Relaxed surfaces of ZnMgO2 (P3m1)

Miller indices refer to the conventional cell with roughly a = 3.3 Å, c = 5.2 Å. A slab's termination, or an adsorbate's site, needn't be the most stable one. Unless it was free, the lattice is the bulk crystal's, which may come from another functional.

A (10-10) slab (6 Mg, 12 O and 6 Zn atoms), relaxed in r2SCAN with the first 8 atoms held:
24
Lattice="3.2613 0 0 0 5.1276 0 0 0 29.3832" pbc="T T F"
Zn 1.631 0.01 12.809
O 1.631 1.99 12.809
Mg 0 2.543 13.75
O 0 4.527 13.75
Zn 0 0.01 15.633
O 0 1.99 15.633
Mg 1.631 2.543 16.575
O 1.631 4.527 16.575
O 1.631 1.956 7.241
Zn 1.631 0.142 7.491
Mg 0 2.537 8.031
O 0 4.49 8.133
Zn 0 0.023 10.04
O 0 1.981 9.981
Mg 1.631 2.532 10.908
O 1.631 4.515 10.933
O 1.631 1.985 18.459
Zn 1.631 5.124 18.472
Mg 0 2.547 19.365
O 0 4.527 19.404
O 0 2.004 21.284
Zn 0 5.126 21.354
Mg 1.631 2.679 22.011
O 1.631 4.555 22.204

A (11-20) slab (7 Mg, 14 O and 7 Zn atoms), relaxed in r2SCAN:
28
Lattice="5.1276 0 0 0 5.6487 0 0 0 24.1039" pbc="T T F"
O 1.948 0.931 7.201
O 4.502 4.681 7.153
Mg 2.613 4.808 7.247
Zn 0.11 0.733 7.441
Zn 5.123 3.757 8.749
Mg 2.534 1.909 8.758
O 4.507 1.889 8.81
O 1.979 3.786 8.77
Zn 0.006 0.946 10.449
O 1.983 0.967 10.417
Mg 2.533 4.727 10.416
O 4.522 4.713 10.411
Mg 2.533 1.906 12.052
O 4.515 1.904 12.052
Zn 0 3.788 12.052
O 1.981 3.79 12.052
Zn 0.006 0.946 13.655
O 1.983 0.967 13.687
Mg 2.533 4.727 13.688
O 4.522 4.713 13.692
Mg 2.534 1.909 15.346
O 4.507 1.889 15.294
O 1.979 3.786 15.334
Zn 5.123 3.757 15.355
Zn 0.11 0.733 16.663
O 1.948 0.931 16.903
Mg 2.613 4.808 16.857
O 4.502 4.681 16.951
